Relaxed structures: Pnma YCuS2(101) on Fd-3m Si(100)

1 cell of YCuS2(101) on 4 of Si(100), with [010] along [011]; the film is strained by +4.0% and −2.3% in the plane and −0.8% along its normal. The learned potential PET-MAD placed the film on the substrate, for up to three pairs of terminations. DFT then relaxed up to 6 Å on each side of the interface, with the rest of the substrate held and the rest of the film rigid, and the same atoms of each slab alone.

The interface (16 Cu, 8 H, 32 S, 68 Si and 16 Y atoms), relaxed in r2SCAN+rVV10:
140
Lattice="3.8403 0 0 0 15.3612 0 0 0 60.48" pbc="T T F"
H 1.923 1.659 7.051
H 1.923 5.5 7.051
H 1.923 9.34 7.051
H 1.923 13.18 7.051
H 1.915 3.691 8.201
H 1.915 7.531 8.201
H 1.915 11.371 8.201
H 1.915 15.211 8.201
Si 1.92 2.223 8.425
Si 1.92 6.063 8.425
Si 1.92 9.904 8.425
Si 1.92 13.744 8.425
Si 3.839 1.895 9.716
Si 3.839 5.736 9.716
Si 3.839 9.576 9.716
Si 3.839 13.416 9.716
Si 0 3.818 11.072
Si 0 7.658 11.072
Si 0 11.498 11.072
Si 0 15.339 11.072
Si 1.92 0.002 12.428
Si 1.92 3.842 12.428
Si 1.92 7.683 12.428
Si 1.92 11.523 12.428
Si 1.92 1.92 13.783
Si 1.92 5.76 13.783
Si 1.92 9.601 13.783
Si 1.92 13.441 13.783
Si 0 1.92 15.141
Si 0 5.76 15.141
Si 0 9.601 15.141
Si 0 13.441 15.141
Si 0 0 16.498
Si 0 3.84 16.498
Si 0 7.681 16.498
Si 0 11.521 16.498
Si 1.92 0 17.856
Si 1.92 3.84 17.856
Si 1.92 7.681 17.856
Si 1.92 11.521 17.856
Si 1.92 1.92 19.214
Si 1.92 5.76 19.214
Si 1.92 9.601 19.214
Si 1.92 13.441 19.214
Si 0 1.92 20.572
Si 0 5.76 20.572
Si 0 9.601 20.572
Si 0 13.441 20.572
Si 0 0 21.929
Si 0 3.84 21.929
Si 0 7.681 21.929
Si 0 11.521 21.929
Si 1.92 0 23.287
Si 1.92 3.84 23.287
Si 1.92 7.681 23.287
Si 1.92 11.521 23.287
Si 1.92 1.92 24.645
Si 1.92 5.76 24.645
Si 1.92 9.601 24.645
Si 1.92 13.441 24.645
Si 0 1.924 26.014
Si 0 5.749 26.017
Si 0 9.587 26.015
Si 0 13.448 25.998
Si 0 11.533 27.345
Si 3.84 3.83 27.392
Si 0.001 7.668 27.384
Si 3.839 15.353 27.37
Si 1.919 0.004 28.744
Si 1.92 11.501 28.708
Si 1.92 3.919 28.767
Si 1.921 7.625 28.757
Si 1.915 1.945 30.044
Si 1.915 9.592 30.011
Si 1.919 13.424 30.08
Si 1.918 5.758 30.19
S 3.838 13.401 31.177
Cu 3.836 1.579 31.435
Cu 1.91 9.318 32.214
S 3.831 7.963 32.514
S 1.917 1.092 32.759
Y 1.911 6.121 33.157
Y 1.917 13.593 33.179
S 1.911 10.98 33.793
S 3.831 4.464 34.113
Y 3.836 1.794 34.708
Y 3.831 9.377 34.78
S 3.837 14.298 35.048
S 1.911 7.513 35.589
Cu 3.832 6.072 35.78
Cu 1.917 14.952 36.336
S 1.916 1.879 36.518
S 3.834 10.877 37.037
Cu 3.836 13.171 37.172
Cu 1.916 6.641 37.718
S 3.833 5.227 37.965
S 1.914 13.834 38.399
Y 1.915 3.382 38.805
Y 1.913 10.989 38.861
S 1.91 8.266 39.335
S 3.836 1.829 39.804
Y 3.83 6.715 40.338
Y 3.832 14.469 40.277
S 3.833 11.624 40.742
S 1.912 4.869 41.177
Cu 3.835 3.46 41.419
Cu 1.912 12.291 41.969
S 1.912 14.587 42.101
S 3.834 8.146 42.641
Cu 3.836 10.441 42.776
Cu 1.916 3.911 43.323
S 3.833 2.496 43.569
S 1.914 11.104 44.004
Y 1.915 0.652 44.41
Y 1.913 8.259 44.466
S 1.91 5.535 44.94
S 3.836 14.46 45.409
Y 3.83 3.985 45.942
Y 3.832 11.738 45.882
S 3.833 8.894 46.346
S 1.912 2.138 46.782
Cu 3.835 0.729 47.024
Cu 1.912 9.56 47.574
S 1.912 11.856 47.706
S 3.833 5.382 48.238
Cu 3.838 7.689 48.403
Cu 1.924 1.265 48.917
S 3.837 15.112 49.133
S 1.916 8.391 49.607
Y 1.918 13.22 49.99
Y 1.913 5.629 50.073
S 1.914 2.807 50.63
S 3.838 11.784 51.105
Y 3.834 1.157 51.365
Y 3.832 9.02 51.63
S 3.834 6.087 51.976
Cu 3.835 13.634 52.35
S 1.916 14.843 52.465
Cu 1.917 7.016 52.75
S 1.911 9.133 53.364

The strained slab of Pnma YCuS2(101) alone (16 Cu, 32 S and 16 Y atoms), relaxed in r2SCAN+rVV10:
64
Lattice="3.8403 0 0 0 15.3612 0 0 0 35.84" pbc="T T F"
S 3.833 13.552 6.906
Cu 3.832 0.325 7.527
S 3.834 7.837 7.834
Cu 1.914 9.03 7.944
S 1.912 1.218 8.298
Y 1.913 13.67 8.639
Y 1.914 6.147 8.912
S 1.914 10.888 9.185
S 3.834 4.499 9.665
Y 3.833 1.659 10.223
Y 3.834 9.452 10.293
S 3.833 14.259 10.691
S 1.914 7.542 11.155
Cu 3.834 6.038 11.374
Cu 1.913 14.978 11.881
S 1.913 1.921 12.052
S 3.836 10.819 12.584
Cu 3.838 13.114 12.72
Cu 1.918 6.584 13.266
S 3.835 5.169 13.512
S 1.916 13.777 13.947
Y 1.917 3.325 14.353
Y 1.915 10.931 14.409
S 1.912 8.208 14.883
S 3.837 1.771 15.352
Y 3.834 14.411 15.825
Y 3.832 6.657 15.886
S 3.835 11.566 16.289
S 1.914 4.811 16.725
Cu 3.837 3.402 16.967
Cu 1.914 12.233 17.517
S 1.914 14.529 17.649
S 3.836 8.088 18.189
Cu 3.838 10.383 18.324
Cu 1.918 3.853 18.87
S 3.835 2.438 19.117
S 1.916 11.046 19.551
Y 1.917 0.594 19.957
Y 1.915 8.201 20.014
S 1.912 5.477 20.488
S 3.837 14.402 20.957
Y 3.834 11.681 21.429
Y 3.832 3.927 21.49
S 3.835 8.836 21.894
S 1.914 2.081 22.33
Cu 3.837 0.671 22.571
Cu 1.914 9.503 23.121
S 1.914 11.798 23.254
S 3.835 5.324 23.785
Cu 0 7.631 23.95
Cu 1.926 1.208 24.465
S 3.839 15.054 24.681
S 1.918 8.333 25.154
Y 1.92 13.162 25.538
Y 1.915 5.571 25.621
S 1.916 2.749 26.178
S 0 11.726 26.653
Y 3.836 1.1 26.912
Y 3.834 8.962 27.178
S 3.836 6.029 27.524
Cu 3.837 13.576 27.898
S 1.918 14.785 28.012
Cu 1.919 6.959 28.298
S 1.913 9.075 28.912
